Relaxed crystal structures

Cs2LiTaO4 (Cmc21), relaxed in HSE06:
{"group": "Cmc2_1", "cell": {"a": 6.234, "b": 12.836, "c": 8.37}, "sites": [["Cs", "4a", 0, 0.4397, 0.545], ["Cs", "4a", 0, 0.1092, 0.3993], ["Ta", "4a", 0, 0.195, 0.8453], ["Li", "4a", 0, 0.3078, 0.1301], ["O", "4a", 0, 0.3365, 0.8918], ["O", "4a", 0, 0.1325, 0.0431], ["O", "8b", 0.2444, 0.1566, 0.7345]]}

CsLiWO4 (I-4), relaxed in HSE06:
{"group": "I-4", "cell": {"a": 5.942, "c": 8.315}, "sites": [["W", "2a", 0, 0, 0], ["Li", "2c", 0, 0.5, 0.25], ["Cs", "2b", 0, 0, 0.5], ["O", "8g", 0.0593, 0.2362, 0.1227]]}

Cs2Li2TiO4 (P-1), relaxed in HSE06:
{"group": "P-1", "cell": {"a": 5.887, "b": 5.776, "c": 9.775, "alpha": 70.37, "beta": 93.87, "gamma": 86.43}, "sites": [["Cs", "2i", 0.6429, 0.3187, 0.2112], ["Cs", "2i", 0.2296, 0.2923, 0.4895], ["Li", "2i", 0.0827, 0.6169, 0.075], ["Li", "2i", 0.3202, 0.1263, -0.0601], ["Ti", "2i", 0.1798, 0.9311, 0.2066], ["O", "2i", 0.9254, 0.7694, 0.2074], ["O", "2i", 0.3612, 0.8064, 0.0964], ["O", "2i", 0.1354, 0.2643, 0.1025], ["O", "2i", 0.2959, 0.868, 0.3898]]}

Cs2Li2HfO4 (C2/m), relaxed in HSE06:
{"group": "C2/m", "cell": {"a": 9.147, "b": 8.79, "c": 9.252, "beta": 110.44}, "sites": [["Cs", "4g", 0, 0.2234, 0], ["Cs", "4i", 0.3827, 0, 0.2732], ["Li", "8j", 0.1547, 0.1681, 0.4252], ["Hf", "4i", 0.1766, 0, 0.7281], ["O", "4i", 0.0505, 0, 0.3185], ["O", "4i", 0.2729, 0, 0.9494], ["O", "8j", 0.2407, 0.184, 0.6448]]}

Cs2LiBiO3 (P213), relaxed in HSE06:
{"group": "P2_13", "cell": {"a": 8.946}, "sites": [["Bi", "4a", 0.0199, 0.0199, 0.0199], ["Li", "4a", 0.5679, 0.5679, 0.5679], ["Cs", "4a", 0.2462, 0.2462, 0.2462], ["Cs", "4a", 0.7581, 0.7581, 0.7581], ["O", "12b", 1.007, 0.2462, 0.994]]}

Cs3LiHfO4 (P21/m), relaxed in HSE06:
{"group": "P2_1/m", "cell": {"a": 6.916, "b": 6.27, "c": 10.9, "beta": 90.77}, "sites": [["Cs", "2e", 0.0038, 0.25, 0.3881], ["Cs", "2e", 0.3203, 0.25, 0.0446], ["Cs", "2e", 0.4423, 0.25, 0.6981], ["Li", "2e", 0.8262, 0.25, 0.0874], ["Hf", "2e", 0.9496, 0.25, 0.8055], ["O", "2e", 0.7287, 0.25, 0.9178], ["O", "2e", 0.8471, 0.25, 0.6384], ["O", "4f", 0.1193, 0.0037, 0.8286]]}

Cs2NaLiHfO4 (P-1), relaxed in HSE06:
{"group": "P-1", "cell": {"a": 6.245, "b": 6.475, "c": 9.986, "alpha": 66.46, "beta": 97.01, "gamma": 87.87}, "sites": [["Cs", "2i", 0.657, 0.3845, 0.2376], ["Cs", "2i", 0.2291, 0.2812, 0.4919], ["Na", "2i", 0.0892, 0.6487, 0.0668], ["Li", "2i", 0.3399, 0.0705, 0.9175], ["Hf", "2i", 0.1821, 0.9428, 0.2368], ["O", "2i", 0.9166, 0.8059, 0.2057], ["O", "2i", 0.3775, 0.8565, 0.1205], ["O", "2i", 0.1205, 0.2709, 0.1607], ["O", "2i", 0.2861, 0.8167, 0.4465]]}

Cs2LiAsO3 (P21/m), relaxed in r2SCAN:
{"group": "P2_1/m", "cell": {"a": 6.793, "b": 5.963, "c": 8.271, "beta": 112.83}, "sites": [["As", "2e", 0.1931, 0.75, 0.2826], ["Li", "2e", 0.9155, 0.25, 0.104], ["Cs", "2e", 0.3579, 0.25, 0.0747], ["Cs", "2e", 0.7723, 0.75, 0.4411], ["O", "2e", 0.3089, 0.75, 0.125], ["O", "4f", 0.0159, 0.5211, 0.2211]]}

Cs2LiAsO3 (P21/m), relaxed in HSE06:
{"group": "P2_1/m", "cell": {"a": 6.836, "b": 5.954, "c": 8.378, "beta": 111.96}, "sites": [["As", "2e", 0.1902, 0.75, 0.2783], ["Li", "2e", 0.9154, 0.25, 0.1117], ["Cs", "2e", 0.3438, 0.25, 0.0639], ["Cs", "2e", 0.7692, 0.75, 0.4442], ["O", "2e", 0.2949, 0.75, 0.1162], ["O", "4f", 0.0158, 0.5214, 0.2264]]}

CsKLiBiO3 (P21/m), relaxed in r2SCAN:
{"group": "P2_1/m", "cell": {"a": 6.81, "b": 6.195, "c": 8.143, "beta": 119.93}, "sites": [["Bi", "2e", 0.2596, 0.75, 0.3434], ["Li", "2e", 0.9115, 0.25, 0.1246], ["Cs", "2e", 0.3526, 0.25, 0.0696], ["K", "2e", 0.8139, 0.75, 0.4249], ["O", "2e", 0.3388, 0.75, 0.1301], ["O", "4f", 0.0256, 0.5059, 0.2646]]}

Cs2Li2SnO4 (P-1), relaxed in HSE06:
{"group": "P-1", "cell": {"a": 6.109, "b": 6.071, "c": 9.722, "alpha": 68.31, "beta": 96.95, "gamma": 87.66}, "sites": [["Cs", "2i", 0.6421, 0.3496, 0.2244], ["Cs", "2i", 0.2235, 0.2931, 0.4864], ["Li", "2i", 0.0638, 0.6214, 0.0746], ["Li", "2i", 0.335, 0.0938, -0.0788], ["Sn", "2i", 0.1749, 0.9359, 0.2223], ["O", "2i", 0.9201, 0.7557, 0.204], ["O", "2i", 0.3681, 0.8286, 0.105], ["O", "2i", 0.1064, 0.2819, 0.1249], ["O", "2i", 0.2886, 0.8368, 0.4329]]}

Cs2Li2HfO4 (Cmce), relaxed in HSE06:
{"group": "Cmce", "cell": {"a": 8.856, "b": 9.215, "c": 17.341}, "sites": [["Cs", "8e", 0.25, 0.8212, 0.25], ["Cs", "8f", 0, 0.4403, 0.8845], ["Li", "16g", 0.172, 0.1776, 0.9638], ["Hf", "8f", 0, 0.0959, 0.1114], ["O", "8f", 0, 0.1112, 0.9159], ["O", "8f", 0, 0.1103, 0.2223], ["O", "16g", 0.1844, 0.1919, 0.0733]]}

Cs2Li2HfO4 (P42/mcm), relaxed in HSE06:
{"group": "P4_2/mcm", "cell": {"a": 5.368, "c": 12.079}, "sites": [["Hf", "2b", 0, 0, 0.25], ["Li", "4e", 0, 0.5, 0.25], ["Cs", "4i", 0.2709, 0.2709, 0], ["O", "8o", 0.2173, 0.2173, 0.334]]}

Cs2LiBiO3 (P21/m), relaxed in HSE06:
{"group": "P2_1/m", "cell": {"a": 7.806, "b": 6.245, "c": 8.873, "beta": 124.36}, "sites": [["Bi", "2e", 0.2356, 0.75, 0.3383], ["Li", "2e", 0.9119, 0.25, 0.1278], ["Cs", "2e", 0.2753, 0.25, 0.089], ["Cs", "2e", 0.7771, 0.75, 0.3901], ["O", "2e", 0.2761, 0.75, 0.1306], ["O", "4f", 0.0267, 0.5069, 0.2601]]}

Cs2LiBiO3 (Pnma), relaxed in HSE06:
{"group": "Pnma", "cell": {"a": 14.59, "b": 6.34, "c": 7.608}, "sites": [["Bi", "4c", 0.1676, 0.75, 0.0283], ["Li", "4c", 0.0675, 0.25, 0.8246], ["Cs", "4c", 0.0417, 0.25, 0.2241], ["Cs", "4c", 0.1934, 0.75, 0.5188], ["O", "4c", 0.0635, 0.75, 0.2096], ["O", "8d", 0.1288, 0.5072, 0.8691]]}
